Relaxed structures: La3Ta on amorphous Al2O3

The learned potential PET-MAD made the oxide and the electrode by melting and quenching. DFT then relaxed the atoms toward forces of 0.1 eV/Å.

A periodic stack of oxide and electrode (Al58La29O87Ta9), relaxed in r2SCAN:
183
Lattice="10.5 0 0 0 10.5 0 0 0 27.3015" pbc="T T T"
O 8.959 2.257 0.172
Al 1.678 2.882 0.262
O 0.925 6.513 0.382
O 6.597 6.462 0.419
Al 8.526 9.943 0.413
Al 4.841 1.137 0.492
O 3.436 2.27 0.456
O 9.142 5.612 0.649
O 8.995 8.174 0.553
O 0.979 1.159 1.086
O 0.326 3.736 1.106
Al 5.244 5.546 1.084
O 2.499 9.137 1.276
O 3.631 6.12 1.449
Al 7.593 7.519 1.409
O 6.936 9.111 1.512
Al 0.125 5.386 1.723
Al 9.202 2.102 1.937
O 8.631 0.386 1.976
O 5.773 1.163 2.019
O 7.865 3.159 2.548
O 5.917 4.791 2.51
Al 6.929 10.336 2.744
Al 0.925 0.701 2.77
O 1.278 5.985 2.957
O 7.589 6.809 3.046
Al 2.383 9.173 2.954
Al 7.803 4.909 3.119
Al 2.971 6.356 3.094
Al 6.384 2.366 3.193
O 9.552 5.089 3.244
O 0.586 9.5 3.264
O 10.412 2.03 3.381
O 2.559 0.435 3.52
O 3.177 7.912 3.749
O 7.171 1.062 4.117
Al 5.316 4.795 4.198
O 3.502 5.02 4.15
O 6.222 9.215 4.163
O 5.176 2.997 4.335
Al 0.176 5.841 4.361
Al 6.847 7.568 4.471
O 7.164 4.575 4.781
O 5.455 6.506 4.781
Al 0.149 9.018 4.927
Al 0.131 2.712 5.05
O 10.419 7.331 5.118
Al 2.516 0.531 5.298
O 0.866 4.407 5.262
Al 8.145 0.801 5.544
O 9.443 10.14 5.542
Al 2.601 4.786 5.685
Al 5.44 9.879 5.685
O 4.259 0.77 5.752
O 1.311 1.677 5.798
O 8.965 2.47 5.773
O 1.73 9.469 5.799
Al 4.805 2.489 6.017
O 7.568 7.648 6.101
Al 7.686 3.694 6.244
Al 4.578 6.883 6.257
O 2.847 6.455 6.367
O 4.393 8.633 6.412
O 3.537 3.599 6.573
O 6.937 10.339 6.587
O 6.386 2.623 6.786
Al 2.516 8.312 7.01
O 8.124 4.905 7.431
Al 7.248 6.425 7.408
Al 8.061 8.975 7.412
O 5.512 6.179 7.529
La 0.215 0.392 7.965
O 7.51 7.66 8.643
La 6.97 1.335 9.021
La 2.587 3.622 9.112
La 3.293 10.328 9.684
La 8.936 4.351 9.789
La 5.185 7.137 9.863
La 1.006 7.231 10.006
Ta 10.181 1.71 10.432
La 8.46 9.052 10.618
Ta 0.709 9.993 11.525
Ta 2.913 5.662 11.809
La 5.744 4.092 11.93
Ta 2.912 8.565 11.986
Ta 8.142 1.754 12.083
La 5.776 10.293 12.497
La 2.495 1.922 12.605
La 0.145 4.15 12.895
La 4.619 7.487 13.946
La 7.901 7.108 13.974
La 0.839 7.452 13.956
Ta 3.197 4.363 14.173
Ta 5.063 2.438 14.546
La 9.817 0.194 14.632
La 8.044 3.44 14.852
Ta 5.58 4.987 15.23
La 3.102 10.16 15.467
La 6.573 0.142 15.759
La 1.06 2.683 16.352
La 2.483 6.129 16.948
La 5.999 6.92 17.606
La 4.88 3.224 17.825
Ta 0.975 0.232 17.959
La 8.914 5.615 17.985
La 9.138 9.29 18.519
La 8.548 2.19 18.893
O 2.184 6.683 19.297
La 3.043 9.168 19.368
La 1.895 2.854 19.496
O 6.035 3.081 19.9
O 9.807 7.19 19.913
Al 3.757 5.958 20.011
Al 6.645 4.863 20.135
O 8.433 4.385 20.237
O 6.999 6.633 20.438
Al 0.919 6.774 20.529
O 7.773 8.875 20.83
O 4.356 7.562 21.033
Al 8.524 7.298 21.127
Al 9.796 3.794 21.263
Al 6.07 8.147 21.266
Al 7.58 0.08 21.367
La 0.534 0.452 21.376
O 0.417 5.229 21.409
O 1.683 8.084 21.488
Al 5.921 2.791 21.61
O 2.938 5.571 21.612
O 5.687 9.901 21.708
O 7.358 1.842 21.855
O 6.087 4.528 22.021
Al 3.059 7.229 22.45
O 8.858 0.135 22.705
O 4.864 1.872 22.706
Al 1.65 4.971 22.682
O 9.146 7.258 22.786
O 6.564 7.427 22.819
Al 4.561 0.009 22.921
O 9.496 3.335 22.95
Al 3.036 2.43 23.099
Al 5.926 5.81 23.206
O 2.771 0.562 23.268
Al 8.484 1.919 23.293
O 1.637 3.489 23.618
O 1.554 6.507 23.604
O 4.298 6.241 23.723
O 3.447 8.651 23.698
Al 0.076 7.419 23.826
O 0.442 9.215 23.954
Al 7.831 7.495 24.175
Al 2.117 9.743 24.251
O 5.339 0.146 24.497
O 9.797 1.417 24.508
Al 5.471 1.915 24.601
O 7.225 2.18 24.573
O 7.039 5.851 24.629
Al 9.408 10.158 24.586
O 3.986 2.899 24.708
Al 0.22 2.979 24.657
O 7.895 9.195 24.741
Al 4.293 7.523 24.894
O 9.548 7.159 25.253
O 5.788 8.037 25.511
O 10.157 4.286 25.612
Al 6.276 9.699 25.703
O 1.204 2.105 26.029
O 2.131 9.999 25.982
Al 6.691 5.374 26.261
O 3.234 7.46 26.322
Al 7.456 2.147 26.419
Al 4.013 3.417 26.414
O 9.868 10.144 26.445
O 5.584 2.185 26.513
O 7.571 3.961 26.616
O 7.305 0.308 26.696
Al 0.833 0.528 26.725
O 2.526 4.383 26.842
O 5.04 4.85 26.753
Al 9.877 6.95 26.946
O 4.734 10.051 27.046
Al 9.323 3.998 27.064
Al 3.249 9.132 27.085
Al 2.558 6.085 27.258

A periodic stack of oxide and electrode (Al58La29O87Ta9), relaxed in r2SCAN:
183
Lattice="10.5 0 0 0 10.5 0 0 0 27.3319" pbc="T T T"
O 2.49 1.315 0.209
O 7.3 2.107 0.186
O 6.935 7.183 0.457
Al 8.392 0.804 0.723
O 2.299 9.332 0.726
Al 2.2 7.527 0.797
O 4.145 7.46 0.947
Al 0.402 9.568 0.866
O 5.278 3.261 1.009
Al 7.087 3.777 1.09
O 0.426 2.764 1.182
Al 1.516 4.29 1.296
O 0.459 7.896 1.553
Al 2.542 0.365 1.654
O 2.125 6.09 1.883
O 10.44 4.919 2.049
O 6.758 5.203 2.228
Al 7.285 6.869 2.221
O 0.943 0.12 2.349
O 8.783 0.232 2.296
Al 4.29 2.992 2.448
O 8.047 3.184 2.449
Al 9.797 3.317 2.428
O 2.772 3.836 2.511
Al 0.134 6.561 2.645
O 3.77 1.241 2.722
Al 4.443 7.689 2.659
O 8.864 6.967 3.05
O 6.153 8.06 2.972
Al 10.089 0.518 3.425
Al 2.604 5.317 3.548
O 3.715 9.093 3.488
Al 7.127 4.194 3.823
O 10.104 2.285 3.862
O 5.274 3.534 3.877
O 4.051 6.382 3.851
Al 4.15 0.297 4.145
O 1.118 6.173 4.168
O 8.88 4.713 4.487
Al 6.33 8.955 4.543
O 5.879 0.183 4.627
O 6.793 5.888 4.718
Al 8.486 6.494 4.789
O 10.174 10.114 4.909
O 2.768 4.126 5.014
O 7.491 2.696 5.188
Al 9.218 3.129 5.192
O 7.796 8.369 5.159
Al 5.223 6.371 5.267
Al 3.344 8.696 5.272
Al 4.438 3.708 5.491
O 5.051 8.127 5.587
O 3.211 10.423 5.559
O 9.8 7.183 5.849
Al 9.304 8.936 5.809
Al 6.439 1.462 5.888
Al 0.975 6.649 5.872
O 2.054 7.993 6.127
O 4.87 2.226 6.332
Al 1.563 3.768 6.269
O 10.371 3.26 6.445
O 4.875 5.141 6.423
O 1.361 5.372 7.011
O 2.201 2.403 7.144
O 7.11 0.607 7.255
La 1.385 10.443 7.285
O 9.443 9.489 7.455
Al 3.762 2.084 8
Al 8.686 0.459 8.25
La 5.702 9.425 8.642
La 5.83 5.477 8.8
La 0.044 3.315 8.901
La 2.366 6.3 9.149
La 9.353 7.904 9.365
La 6.488 2.044 9.754
Ta 2.996 0.509 10.218
Ta 1.538 8.807 10.417
La 3.814 3.461 10.844
Ta 4.316 8.646 11.006
La 9.82 0.537 11.23
La 6.786 6.515 11.887
Ta 7.02 9.868 11.989
Ta 4.778 0.688 12.222
La 10.44 5.875 12.203
La 7.199 3.124 12.68
La 3.532 6.036 12.928
La 1.489 2.551 13.058
La 1.949 9.232 13.286
Ta 5.211 8.71 13.623
La 8.826 8.516 14.606
Ta 6.08 6.636 15.043
La 9.514 1.733 15.287
La 6.515 0.445 15.357
La 3.267 1.13 15.499
La 8.633 5.128 15.544
La 5.21 4.201 15.719
La 1.519 5.384 15.921
Ta 0.736 9.748 16.107
La 3.371 7.963 16.438
Ta 9.05 10.298 17.511
La 6.767 8.015 18.15
La 1.508 1.146 18.465
La 6.798 1.979 18.487
La 9.288 4.6 18.896
La 0.128 7.957 18.961
La 3.027 5.11 19.526
O 8.382 6.753 19.608
Al 3.419 8.777 19.599
O 1.908 9.709 19.93
O 5.225 1.181 20.134
O 2.625 2.464 20.263
Al 8.464 9.998 20.253
O 4.98 3.959 20.535
O 6.933 9.106 20.522
Al 9.221 2.059 20.758
O 10.222 3.646 20.802
Al 4.255 2.38 20.921
O 0.39 1.25 20.983
Al 7.595 6.76 21.145
O 4.333 9.293 21.119
Al 5.774 10.319 21.11
O 5.786 6.652 21.226
Al 0.824 10.04 21.269
Al 1.271 2.935 21.388
O 0.037 8.45 21.426
Al 5.819 4.936 21.675
O 7.588 4.929 21.669
O 2.352 4.43 21.784
Al 4.564 7.771 21.984
O 8.794 10.067 22.189
O 6.314 0.762 22.506
O 8.59 2.3 22.499
O 4.216 2.498 22.743
O 8.218 7.306 22.667
Al 8.54 4.021 22.872
Al 9.508 8.525 22.92
O 1.377 10.182 22.98
Al 3.448 4.11 23.104
O 1.074 2.545 23.15
Al 8.022 0.762 23.323
O 5.049 4.954 23.297
O 3.305 7.925 23.273
O 5.682 8.391 23.33
O 9.904 4.665 23.801
Al 0.707 1.016 23.938
Al 5.362 1.538 23.871
Al 1.87 8.719 23.852
Al 7.153 7.765 24.025
O 0.366 7.866 24.093
Al 0.829 3.811 24.334
O 7.572 4.094 24.405
Al 4.333 8.976 24.436
O 4.272 0.289 24.468
O 9.576 0.6 24.47
O 2.434 4.582 24.5
O 8.41 8.821 24.623
O 6.861 0.839 24.817
Al 5.913 4.739 24.908
O 6.826 6.456 25.193
O 5.291 3.023 25.307
O 2.711 9.212 25.344
O 1.644 1.281 25.372
Al 9.024 4.337 25.504
O 10.424 3.25 25.8
Al 0.274 7.319 25.788
Al 9.205 9.967 25.829
O 5.413 8.665 25.895
Al 3.113 0.406 26.01
O 9.518 6.114 26.038
Al 2.872 5.282 26.09
O 4.617 5.719 26.093
Al 6.257 10.247 26.096
O 1.85 6.755 26.477
Al 7.891 6.331 26.612
O 10.338 8.807 26.591
O 4.919 0.642 26.882
Al 0.875 2.042 26.922
Al 5.597 2.258 26.895
Al 5.284 7.206 26.92
O 7.785 4.602 26.968
O 7.768 10.026 26.966
O 2.209 4.063 27.075
O 10.06 0.63 27.238

A periodic stack of oxide and electrode (Al58La29O87Ta9), relaxed in r2SCAN:
183
Lattice="10.5 0 0 0 10.5 0 0 0 28.0637" pbc="T T T"
O 8.648 8.256 0.227
O 6.609 10.401 0.289
O 1.007 1.012 0.46
O 6.021 7.309 0.584
O 8.622 1.998 0.679
Al 6.75 5.74 0.776
Al 6.981 8.727 0.857
Al 9.707 7.022 1.001
Al 2.684 1.105 1.173
Al 3.715 6 1.34
O 5.21 4.876 1.377
Al 10.184 1.713 1.458
Al 2.165 8.608 1.567
Al 7.461 0.853 1.704
O 8.246 6.188 1.803
O 3.299 2.592 1.883
O 0.712 7.578 1.902
O 6.213 2.026 2.118
Al 4.987 3.228 2.271
O 2.444 5.139 2.333
O 3.479 7.588 2.346
O 2.352 10.23 2.331
O 0.518 2.867 2.521
O 7.223 9.449 2.465
O 9.189 0.668 2.553
Al 1.296 6.261 3.084
Al 2.4 3.39 3.24
O 10.265 5.497 3.371
Al 8.545 5.817 3.487
O 4.294 3.838 3.822
Al 10.222 3.669 3.941
Al 2.093 0.067 4.063
Al 7.185 8.856 4.097
O 8.377 4.187 4.218
Al 3.772 7.774 4.167
Al 9.438 0.531 4.25
O 2.645 1.717 4.274
O 8.105 7.257 4.449
O 1.931 7.112 4.496
O 1.385 4.052 4.649
O 5.582 8.373 4.609
O 0.443 10.13 4.726
O 3.211 9.398 4.785
O 9.918 2.104 4.897
O 7.926 10.329 5.005
Al 4.628 4.679 5.327
O 4.321 6.447 5.395
O 5.414 1.463 5.664
Al 3.759 1.894 5.664
Al 7.76 4.038 5.923
Al 1.235 7.146 6.128
Al 6.928 0.899 6.229
O 6.106 4.442 6.172
Al 8.53 6.928 6.22
Al 5.489 7.592 6.244
O 3.494 3.604 6.321
O 10.049 7.845 6.261
Al 1.766 4.112 6.374
Al 0.188 9.508 6.433
O 8.023 2.362 6.593
Al 3.241 9.617 6.557
Al 9.808 2.037 6.68
O 8.821 5.256 6.651
O 2.887 0.795 6.774
O 1.749 8.717 6.91
O 1.468 5.709 7.034
O 7.049 7.433 6.976
O 0.64 3.039 7.22
O 4.607 8.795 7.244
O 10.031 0.38 7.279
O 6.792 0.038 7.745
La 5.082 3.616 8.629
Al 5.412 9.782 8.749
La 1.787 1.327 8.924
La 10.465 4.811 9.014
La 6.846 6.696 9.378
La 8.38 0.214 9.509
La 3.068 7.153 9.63
Ta 2.709 3.853 10.65
La 9.718 7.501 11.289
La 4.529 1.284 11.51
Ta 4.645 5.221 11.682
La 5.895 8.661 11.722
La 10.488 2.856 11.849
La 7.024 3.471 11.867
Ta 1.417 5.674 12.008
La 1.565 9.889 12.311
La 8.483 0.193 13.579
La 2.586 3.25 13.755
La 3.527 7.206 13.793
La 7.113 6.284 14.122
La 10.36 7.935 14.67
La 9.166 3.932 15.026
La 4.264 10.402 15.063
La 5.3 3.865 15.394
La 0.815 0.733 15.714
La 1.686 5.206 16.021
Ta 2.115 8.312 16.587
La 6.788 8.767 16.586
Ta 9.51 6.454 17.104
Ta 4.245 6.928 17.257
Ta 6.932 5.588 17.355
La 7.326 1.923 17.49
La 9.981 9.92 18.346
La 0.274 3.252 18.483
La 3.718 9.841 19.031
La 4.487 4.222 19.181
Ta 8.362 7.335 19.19
O 8.839 2.013 19.259
La 1.406 6.73 19.344
Ta 5.821 7.087 19.42
Al 6.907 9.66 19.527
O 2.24 8.627 20.823
O 2.531 0.813 20.941
Al 8.779 2.487 20.918
O 10.29 9.597 21.039
O 9.242 6.799 21.1
O 4.893 8.271 21.102
O 10.416 2.893 21.194
O 3.097 6.008 21.246
O 5.024 2.546 21.28
O 7.778 3.915 21.479
Al 1.427 10.049 21.482
O 6.442 6.281 21.601
Al 3.389 7.678 21.689
Al 8.029 5.635 21.793
Al 3.497 1.907 21.905
O 7.77 1.55 22.037
Al 6.428 8.004 21.979
Al 9.582 8.335 22.045
O 2.559 3.393 22.121
Al 6.503 2.839 22.159
Al 7.134 10.425 22.155
Al 0.835 3.32 22.549
Al 2.694 5.081 22.638
O 7.993 8.865 22.628
O 0.884 5.085 22.924
O 1.369 10.06 23.24
O 3.116 7.726 23.436
O 8.467 5.943 23.532
O 0.125 7.724 23.468
O 6.036 0.084 23.586
O 3.511 1.277 23.606
O 5.919 7.797 23.729
O 5.968 2.974 23.819
O 3.853 5.235 23.972
Al 10.244 6.041 23.954
O 0.771 2.424 24.053
Al 1.628 8.474 24.257
Al 1.942 0.794 24.396
Al 4.499 6.894 24.438
Al 5.093 1.45 24.495
Al 5.13 4.22 24.786
Al 7.34 6.875 24.791
Al 5.804 9.302 24.967
O 5.97 5.731 25.168
O 0.186 5.096 25.412
O 2.173 9.717 25.503
O 4.261 2.894 25.576
O 7.323 8.637 25.614
Al 0.551 3.206 25.692
O 1.794 7.189 25.702
O 5.192 0.249 25.838
O 4.482 8.116 25.76
O 8.794 6.758 25.907
O 1.631 1.542 26.094
O 9.449 3.341 26.498
Al 8.849 8.519 26.518
O 10.145 9.644 26.461
Al 3.021 2.558 26.735
Al 9.287 5.214 26.7
Al 2.985 8.106 26.698
O 1.923 3.968 26.754
Al 1.523 5.769 26.827
O 6.505 2.35 26.949
Al 1.148 10.36 26.964
Al 5.57 0.978 27.389
Al 7.981 2.995 27.461
O 7.761 4.796 27.679
O 3.795 1.336 27.834
O 2.94 6.512 27.844
O 10.48 5.952 27.856
O 2.262 9.168 27.962

A periodic stack of oxide and electrode (Al58La29O87Ta9), relaxed in r2SCAN:
183
Lattice="10.5 0 0 0 10.5 0 0 0 26.8069" pbc="T T T"
O 7.746 0.11 0.372
O 5.271 2.919 0.424
Al 4.851 4.786 0.417
Al 7.479 6.718 0.588
O 8.09 2.544 0.765
O 3.162 4.926 1.045
O 0.492 6.047 1.131
Al 1.774 7.39 1.091
O 4.238 0.503 1.275
O 3.421 8.33 1.284
Al 2.597 9.997 1.295
Al 0.394 1.89 1.44
O 1.129 3.44 1.367
Al 6.624 2.96 1.567
O 1.023 8.985 1.627
O 6.438 7.714 1.855
Al 8.099 0.592 2.027
O 8.626 6.837 1.952
O 1.808 0.955 2.138
O 6.075 4.596 2.094
Al 1.824 4.771 2.343
Al 4.815 8.017 2.319
O 6.574 1.446 2.61
O 9.656 1.352 2.612
Al 10.059 6.213 2.677
O 2.127 6.556 2.724
O 8.56 9.472 2.651
Al 5.031 0.616 2.89
Al 10.298 9.128 2.908
Al 7.754 7.854 3.17
O 2.853 3.683 3.407
O 4.981 9.427 3.4
Al 2.367 1.983 3.494
O 0.31 4.905 3.577
O 4.631 6.721 3.571
Al 6.005 5.486 3.672
O 10.118 7.603 3.792
O 3.924 1.373 4.034
O 7.492 6.235 4.226
Al 2.953 6.897 4.205
Al 10.104 1.057 4.33
O 0.227 9.922 4.417
O 1.059 1.976 4.661
O 2.251 8.337 4.848
O 7.178 8.511 4.796
O 5.32 4.391 4.918
Al 3.578 4.112 4.967
Al 5.646 9.217 5.09
O 8.583 0.914 5.176
O 2.563 5.509 5.25
Al 0.746 5.162 5.276
O 5.829 0.43 5.42
Al 0.38 8.309 5.492
Al 4.297 1.384 5.875
Al 7.884 7.234 5.962
Al 7.116 1.5 6.141
O 3.097 2.852 6.093
O 7.7 3.236 6.059
O 0.329 6.603 6.108
O 4.566 8.386 6.208
O 0.182 3.816 6.28
Al 2.933 9.101 6.311
O 9.249 8.696 6.379
Al 1.244 2.306 6.533
Al 6.168 4.1 6.607
Al 9.185 10.454 6.58
O 3.19 0.288 6.674
O 0.142 0.88 6.924
O 5.522 2.341 6.876
Al 9.008 4.052 7.024
O 1.395 8.799 7.149
O 7.793 0.548 7.559
La 4.944 6.72 8.12
La 1.004 6.792 8.398
La 3.779 3.146 8.647
La 1.431 0.127 8.832
La 7.794 5.857 9.099
La 7.62 9.013 9.084
La 7.546 2.033 9.605
La 0.32 3.645 9.755
La 4.268 8.932 10.89
La 9.741 8.23 11.494
La 2.851 6.018 11.727
Ta 6.592 7.234 11.847
La 6.137 4.353 12.121
La 3.282 1.445 12.525
La 9.891 1.363 12.503
Ta 1.79 9.233 12.631
La 9.569 5.086 12.725
La 6.967 10.184 12.654
Ta 9.651 9.154 14.243
Ta 7.749 7.158 14.326
La 4.66 8.549 14.511
La 1.23 3.255 14.634
La 1.575 7.055 14.783
La 5.763 1.664 14.956
Ta 8.338 3.477 15.014
Ta 1.357 10.361 15.073
La 5.412 5.321 15.397
Ta 8.817 0.835 15.826
Ta 7.324 9.069 16.174
La 9.626 5.875 16.706
Ta 10.132 9.01 16.93
La 3.659 10.344 17.565
La 0.292 1.898 17.718
La 3.507 3.483 17.659
La 6.906 2.849 17.875
La 2.321 7.403 17.895
La 6.547 6.601 18.824
La 7.775 10.178 19.058
O 9.07 6.037 19.165
Al 9.74 7.718 19.389
O 10.204 0.701 19.911
O 7.259 4.262 19.992
Al 0.913 9.854 19.982
O 2.677 10.338 20.142
Al 3.369 1.562 20.319
O 0.898 7.994 20.254
Al 8.88 4.832 20.398
O 7.589 1.787 20.493
O 4.785 2.818 20.522
O 9.944 3.361 20.509
O 8.396 8.223 20.564
Al 9.279 1.764 20.896
O 2.394 3.055 21.024
Al 6.441 3.058 21.159
O 0.562 5.627 21.152
Al 0.938 3.917 21.324
O 5.971 7.136 21.283
Al 1.749 6.965 21.494
Al 3.903 3.991 21.606
O 3.219 5.641 21.619
O 3.225 8.081 21.615
Al 7.256 8.255 21.926
Al 2.842 9.785 22
O 1.063 10.071 21.975
O 5.717 4.605 22.051
O 8.603 5.438 22.062
Al 4.417 6.88 22.105
O 3.8 0.78 22.156
O 6.933 9.877 22.283
O 9.251 1.121 22.561
Al 6.964 5.689 22.73
O 6.356 2.054 22.821
Al 10.241 5.752 22.902
O 0.412 4.037 22.99
Al 7.545 0.755 23.077
O 0.92 7.162 23.13
Al 0.203 0.344 23.252
Al 4.67 1.726 23.344
O 3.996 3.356 23.307
O 7.234 7.31 23.47
O 4.829 6.458 23.832
O 2.889 9.139 23.888
O 0.946 1.681 24.198
Al 4.882 4.657 24.199
O 6.764 4.771 24.354
Al 0.224 3.267 24.519
O 9.591 5.695 24.54
Al 1.349 8.282 24.487
O 0.399 9.796 24.672
O 7.823 0.448 24.813
O 4.569 0.961 24.995
Al 6.16 7.247 25.018
O 9.024 2.988 25.053
Al 3.943 9.761 25.124
Al 8.296 4.619 25.212
O 5.499 8.966 25.35
Al 1.278 0.722 25.678
O 0.949 4.382 25.694
O 3.97 4.41 25.661
Al 7.193 9.602 25.871
O 1.243 7.307 25.997
O 7.621 7.917 26.039
Al 8.588 1.538 26.181
Al 10.458 5.871 26.195
O 2.569 10.099 26.288
O 2.522 2.124 26.35
O 5.89 6.122 26.549
Al 2.367 3.885 26.6
O 10.374 1.201 26.698
Al 4.189 1.645 26.662
O 8.621 5.425 26.715

A periodic stack of oxide and electrode (Al58La29O87Ta9), relaxed in r2SCAN:
183
Lattice="10.5 0 0 0 10.5 0 0 0 26.6277" pbc="T T T"
O 10.241 10.075 0.218
O 7.643 8.405 0.281
Al 9.944 3.339 0.442
O 1.975 5.861 0.574
Al 0.329 6.285 0.704
O 7.031 5.67 0.766
O 1.232 3.144 1.124
O 4.375 1.791 1.305
O 4.249 4.641 1.267
O 9.111 1.937 1.361
O 9.849 4.915 1.352
O 2.511 9.644 1.414
O 6.68 3.237 1.601
Al 4.984 10.494 1.58
O 6.758 0.301 1.746
Al 9.977 0.394 1.741
O 0.282 7.702 1.851
Al 2.882 5.513 2.003
O 5.511 8.68 2.035
Al 7.293 9.043 1.956
Al 7.526 1.817 2.209
Al 4.978 3.228 2.151
O 0.889 1.044 2.447
Al 1.841 8.352 2.403
O 9.001 9.621 2.525
Al 7.01 5.892 2.558
O 3.098 7.166 2.67
Al 1.411 2.845 2.842
O 7.81 7.466 2.786
Al 2.439 0.348 2.969
Al 9.622 4.728 3.118
O 4.196 0.06 3.194
Al 4.726 7.636 3.232
Al 9.478 7.923 3.187
O 2.198 4.599 3.368
O 7.919 4.654 3.453
O 5.499 6.065 3.453
O 10.406 3.276 3.688
O 2.591 1.958 3.806
O 5.385 3.427 3.846
O 10.019 6.248 3.777
O 1.599 9.443 3.803
O 7.639 1.903 3.977
Al 7.325 3.533 4.747
O 4.549 8.457 4.777
Al 4.815 10.214 4.791
Al 4.897 4.727 4.948
O 9.897 8.358 4.907
O 9.734 0.64 5.107
Al 0.409 9.761 5.136
Al 10.139 2.382 5.219
Al 2.317 5.038 5.18
O 6.496 10.151 5.202
O 3.741 6.088 5.412
Al 7.817 0.773 5.488
Al 10.039 6.675 5.495
Al 2.784 2.141 5.551
O 3.46 3.746 5.706
O 3.673 0.599 5.867
O 8.79 3.287 5.89
O 6.401 4.595 5.896
O 0.936 5.709 5.971
O 1.125 2.488 6.133
Al 4.38 7.487 6.249
O 8.739 6.191 6.494
O 1.268 9.808 6.615
O 5.877 7.061 7.118
Al 7.163 5.756 7.17
Al 2.871 10.209 7.33
O 3.771 8.652 7.393
La 10.186 4.515 7.803
La 6.302 9.518 7.831
La 10.251 0.438 8.298
La 7.076 2.612 8.323
La 2.71 2.264 9.393
La 4.984 6.257 9.564
La 1.973 8.318 9.8
Ta 10.113 2.499 10.465
La 8.699 8.124 10.587
La 7.971 4.569 10.962
La 1.206 5.042 11.118
La 7.841 0.717 11.368
Ta 0.684 0.161 11.532
La 4.782 4.066 11.722
La 4.303 10.444 11.689
Ta 2.22 2.191 12.376
La 2.667 7.499 12.915
La 6.66 7.596 12.992
Ta 10.153 8.139 13.099
Ta 10.246 2.958 13.16
Ta 9.886 5.575 13.757
La 8.984 0.013 14.416
La 7.271 3.948 14.599
La 1.68 0.217 14.791
La 2.621 3.938 14.821
Ta 4.161 8.688 14.91
La 5.243 1.184 15.115
Ta 8.756 7.312 15.517
La 5.135 5.843 16.049
Ta 6.521 8.656 15.957
La 1.307 7.176 16.146
La 9.776 3.68 16.423
La 2.217 1.669 17.646
La 7.889 0.064 17.712
La 4.168 9.373 17.852
Al 2.549 4.716 18.106
La 7.823 6.844 18.694
La 0.476 9.549 18.797
La 5.606 3.203 19.063
Al 10.389 4.85 19.198
O 3.013 3.362 19.457
O 6.258 5.286 19.699
O 7.076 9.75 19.91
O 4.156 8.758 20.168
O 0.239 3.355 20.421
O 1.469 7.744 20.425
O 9.395 8.351 20.362
O 7.917 2.25 20.455
O 0.264 0.642 20.825
Al 5.659 9.24 20.819
Al 1.987 3.307 20.86
O 9.939 5.712 20.929
Al 9.567 1.971 21.078
Al 5.564 6.03 21.085
Al 8.316 9.459 21.116
O 5.297 2.25 21.244
Al 0.021 7.33 21.249
Al 3.02 7.88 21.226
O 3.853 6.126 21.302
O 6.229 7.64 21.325
Al 6.875 1.582 21.737
O 2.497 1.93 21.92
Al 1.522 0.442 22.03
O 8.457 0.494 22.121
Al 10.427 4.507 22.12
O 2.503 9.503 22.087
O 5.815 10.443 22.109
O 1.728 4.562 22.156
Al 4.13 2.18 22.58
O 9.845 2.889 22.645
O 6.302 5.653 22.713
O 7.986 8.623 22.686
Al 3.131 5.424 22.849
O 4.274 3.897 23.004
O 2.766 7.316 23.037
Al 6.699 7.423 23.119
O 0.124 7.601 23.051
O 6.962 2.685 23.368
Al 1.623 8.693 23.474
Al 5.928 4.185 23.596
O 0.845 10.418 23.602
O 9.723 5.095 23.721
Al 8.397 10.049 23.657
Al 5.369 10.16 23.799
O 5.237 8.364 23.87
O 4.42 1.167 24.071
Al 9.486 6.775 24.249
Al 9.572 3.343 24.347
O 6.942 0.053 24.515
O 3.352 5.688 24.625
O 7.663 6.947 24.635
O 9.167 1.387 24.722
Al 3.825 7.444 24.689
O 9.472 9.282 24.756
Al 7.412 1.727 24.853
O 2.525 8.704 25.127
Al 0.075 0.294 25.164
O 5.829 4.598 25.322
O 0.414 3.263 25.485
O 3.502 3.177 25.798
O 1.736 0.907 25.887
O 8.497 3.611 25.856
Al 4.589 1.73 25.991
O 6.271 2.226 26.015
Al 4.177 5.008 26.032
O 10.031 7.048 25.962
O 4.902 6.916 26.093
Al 1.894 2.667 26.196
Al 6.689 6.985 26.207
Al 2.735 9.982 26.329
Al 9.292 8.65 26.358
O 4.454 10.421 26.386
Al 6.912 3.956 26.604
